Relaxed structures: Hg0.4375Mg0.5625Se/Hg0.4375Zn0.5625Te on ZnTe(001)

Each layer is strained to the substrate's lattice, and an alloy is one quasirandom cell.

Bulk Hg0.4375Zn0.5625Te, strained in its (001) plane (7 Hg, 16 Te and 9 Zn atoms), relaxed in r2SCAN+rVV10:
32
Lattice="8.6083 0 0 0 8.6083 0 0 0 13.0258" pbc="T T T"
Zn 4.338 4.336 0.877
Hg 8.554 4.352 0.898
Zn 4.34 8.571 0.882
Hg 8.562 8.562 0.886
Te 2.255 4.424 2.454
Te 2.248 8.498 2.473
Te 6.331 4.305 2.582
Te 6.351 8.606 2.596
Hg 2.204 2.165 4.103
Zn 6.403 2.159 4.098
Zn 6.406 6.449 4.102
Zn 2.206 6.451 4.105
Te 0 6.355 5.545
Te 8.496 2.244 5.67
Te 4.307 6.458 5.692
Te 4.423 2.147 5.812
Zn 4.336 4.338 7.259
Zn 8.571 4.34 7.253
Zn 4.338 8.572 7.257
Hg 8.56 8.56 7.272
Te 2.158 4.309 8.711
Te 2.266 -0.001 8.827
Te 6.442 4.423 8.837
Te 6.327 8.496 8.956
Hg 6.383 2.191 10.531
Hg 2.244 2.192 10.553
Hg 2.244 6.42 10.571
Zn 6.393 6.424 10.552
Te 8.507 6.451 12.072
Te 0.005 2.159 12.206
Te 4.434 6.442 12.324
Te 4.316 2.158 12.452

A superlattice of the two layers (20 Hg, 14 Mg, 24 Se, 24 Te and 14 Zn atoms), relaxed in r2SCAN:
96
Lattice="8.6083 0 0 0 8.6083 0 0 0 37.3946" pbc="T T T"
Hg 8.571 4.358 0.712
Hg 8.577 8.577 0.73
Mg 4.318 4.334 0.798
Mg 4.317 8.573 0.827
Se 2.19 4.387 2.226
Se 6.392 4.32 2.306
Se 2.184 8.54 2.26
Se 6.401 8.577 2.332
Hg 2.191 2.174 3.749
Mg 6.46 2.151 3.699
Mg 6.437 6.44 3.758
Mg 2.158 6.452 3.764
Se 8.601 6.352 5.133
Se 8.545 2.215 5.192
Se 4.298 6.452 5.202
Se 4.414 2.158 5.262
Mg 4.314 8.596 6.635
Hg 8.558 8.57 6.642
Mg 4.334 4.32 6.659
Mg 8.597 4.305 6.694
Se 2.171 4.305 8.043
Se 2.201 0.001 8.089
Se 6.456 4.384 8.115
Se 6.368 8.537 8.175
Hg 2.171 2.168 9.647
Hg 6.438 2.172 9.639
Hg 2.208 6.446 9.661
Mg 6.449 6.44 9.657
Se 8.566 6.458 11.11
Se 8.607 2.163 11.191
Se 4.399 6.447 11.2
Se 4.301 2.161 11.259
Mg 4.307 4.32 12.64
Mg 4.309 8.593 12.619
Hg 8.585 8.588 12.737
Hg 8.579 4.342 12.75
Se 2.251 8.533 14.147
Se 6.333 0.002 14.202
Se 6.332 4.301 14.221
Se 2.246 4.389 14.162
Mg 6.398 2.144 15.621
Hg 2.253 2.154 15.65
Mg 6.39 6.462 15.614
Mg 2.219 6.467 15.675
Se 8.587 6.469 16.906
Se 8.558 2.15 16.991
Se 4.334 6.468 17.189
Se 4.396 2.142 17.276
Zn 4.332 4.329 18.513
Hg 8.555 4.34 18.546
Hg 8.562 8.585 18.55
Zn 4.333 8.581 18.553
Te 2.256 4.397 20.1
Te 2.244 8.52 20.138
Te 6.328 4.306 20.223
Te 6.35 8.606 20.256
Zn 2.205 6.445 21.739
Hg 2.201 2.167 21.787
Zn 6.401 2.163 21.758
Zn 6.405 6.445 21.761
Te 0.004 6.353 23.201
Te 8.487 2.243 23.343
Te 4.3 6.455 23.35
Te 4.426 2.147 23.487
Zn 4.332 4.341 24.936
Zn 8.57 4.343 24.92
Zn 4.334 8.565 24.936
Hg 8.557 8.553 24.944
Te 2.154 4.312 26.388
Te 6.442 4.424 26.509
Te 2.261 8.605 26.507
Te 6.325 8.487 26.635
Hg 2.245 2.196 28.234
Hg 6.392 2.191 28.204
Zn 6.398 6.414 28.236
Hg 2.246 6.418 28.26
Te 8.506 6.442 29.763
Te 0.005 2.159 29.891
Te 4.438 6.434 30.01
Te 4.322 2.166 30.131
Zn 4.34 4.335 31.607
Hg 8.548 4.344 31.623
Zn 4.34 8.574 31.581
Hg 8.552 8.562 31.597
Te 2.25 4.421 33.187
Te 2.252 8.483 33.166
Te 6.339 0 33.305
Te 6.339 4.304 33.327
Hg 2.208 2.143 34.805
Zn 6.391 2.148 34.84
Zn 2.215 6.457 34.834
Zn 6.392 6.461 34.837
Te -0.001 6.473 36.263
Te 8.511 2.152 36.387
Te 4.3 6.463 36.434
Te 4.405 2.141 36.546
